Relaxed structures: NaTaO3/Ba0.5Pb0.5TiO3 on Ba0.5Pb0.5TiO3(001)

Each layer is strained to the substrate's lattice, and an alloy is one ordered cell. In a superlattice, the layers' middles were held while the interfaces relaxed.

Bulk NaTaO3, strained in its (001) plane, started from a⁻a⁻c⁺ tilts (NaTaO3), relaxed in r2SCAN:
{"group": "Pnma", "cell": {"a": 5.606, "b": 7.729, "c": 5.606}, "sites": [["Na", "4c", 0.0068, 0.75, 0.4925], ["O", "4c", 0.0034, 0.25, 0.0698], ["O", "8d", 0.2418, 0.0354, 0.7417], ["Ta", "4a", 0, 0, 0]]}

Bulk NaTaO3, strained in its (001) plane, started from a⁻a⁻c⁻ tilts (NaTaO3), relaxed in r2SCAN:
{"group": "Imma", "cell": {"a": 5.606, "b": 7.728, "c": 5.606}, "sites": [["Na", "4e", 0, 0.25, 0.4922], ["O", "4e", 0, 0.25, 0.9294], ["O", "8g", 0.25, 0.0359, 0.25], ["Ta", "4a", 0, 0, 0]]}

A superlattice of the two layers (5 Ba, 13 Na, 72 O, 6 Pb, 13 Ta and 11 Ti atoms), relaxed in r2SCAN:
120
Lattice="5.606 0 0 0 5.606 0 0 0 46.9262" pbc="T T T"
O 4.263 1.439 0.119
O 4.241 4.229 0.118
O 0.067 0.098 2.014
Pb 5.5 2.583 2.033
O 2.763 2.806 1.969
Ba 2.779 5.569 1.979
O 4.216 1.481 3.934
O 4.212 4.254 3.947
Ti 5.598 5.466 3.937
O 1.418 1.458 4.002
Ti 2.755 2.726 3.993
O 1.409 4.241 3.998
O 5.591 0.087 5.955
Pb 5.558 2.651 5.972
O 2.841 2.8 5.953
Ba 2.798 5.576 5.957
Ti 0 0 7.929
O 1.394 1.409 7.928
O 4.212 1.409 7.931
Ti 2.803 2.803 7.929
O 1.394 4.197 7.928
O 4.212 4.197 7.931
O 0.002 0 9.912
Ba 2.803 0 9.912
Pb 0 2.803 9.912
O 2.8 2.803 9.912
Ti 0 0 11.894
O 1.394 1.409 11.896
O 4.212 1.409 11.892
Ti 2.803 2.803 11.894
O 1.394 4.197 11.896
O 4.212 4.197 11.892
Ba 2.803 0 13.876
O 5.604 0 13.876
Pb 0 2.803 13.876
O 2.806 2.803 13.876
O 1.395 1.354 15.846
O 1.397 4.144 15.847
Ti 0 0.122 15.856
O 4.215 1.354 15.871
Ti 2.79 2.885 15.873
O 4.205 4.141 15.881
O 2.761 2.788 17.843
Pb 5.586 3.026 17.807
O 0.036 5.501 17.849
Ba 2.796 0.049 17.871
O 4.235 4.109 19.75
Ti 5.596 0.155 19.835
O 4.212 1.35 19.788
Ti 2.817 2.899 19.831
O 1.397 1.34 19.913
O 1.418 4.137 19.898
Na 2.845 0.174 21.639
Pb 0.01 2.98 21.594
O 2.963 2.782 21.795
O 5.409 5.486 21.795
O 1.578 1.209 23.542
O 1.263 4.025 23.613
Ta 0.048 0.093 23.742
Ta 2.812 2.882 23.749
O 4.359 1.505 23.942
O 4.088 4.295 23.958
Na 2.846 0.19 25.674
O 2.475 2.672 25.684
Na 5.599 3.007 25.698
O 0.34 5.522 25.683
O 4.069 4.32 27.345
O 4.349 1.52 27.362
Ta 0.017 0.106 27.612
Ta 2.804 2.906 27.607
O 1.526 1.26 27.876
O 1.281 4.061 27.851
O 3.191 2.787 29.539
O 5.221 5.576 29.539
Na 2.789 0.053 29.563
Na 0.022 2.861 29.556
O 1.355 1.448 31.194
O 1.448 4.251 31.194
Ta 0 0 31.468
Ta 2.803 2.803 31.468
O 4.158 1.355 31.741
O 4.251 4.158 31.741
O 0.391 0.019 33.4
O 2.412 2.822 33.4
Na 5.564 2.765 33.4
Na 2.845 5.568 33.4
O 4.158 1.355 35.058
O 4.251 4.158 35.058
Ta 0 0 35.332
Ta 2.803 2.803 35.332
O 1.355 1.448 35.606
O 1.448 4.251 35.606
Na 2.761 0.038 37.265
Na 0.042 2.841 37.265
O 3.194 2.784 37.265
O 5.215 5.587 37.265
O 1.285 1.53 38.916
O 1.518 4.333 38.923
Ta 2.794 2.702 39.183
Ta 0.006 5.506 39.195
O 4.071 1.285 39.458
O 4.336 4.087 39.462
O 0.37 0.108 41.115
Na 5.561 2.592 41.127
O 2.426 2.894 41.109
Na 2.84 5.398 41.126
O 4.057 1.276 42.81
O 4.354 4.079 42.786
Ta 2.772 2.69 43.022
Ta 0.017 5.486 43.046
O 1.259 1.56 43.286
O 1.555 4.365 43.262
O 5.325 0.014 44.98
O 3.118 2.85 44.959
Na 2.795 5.51 45.004
Na 5.541 2.627 45.062
O 1.445 1.395 46.779
O 1.434 4.23 46.802
Ti 5.534 5.515 46.834
Ta 2.76 2.762 46.863
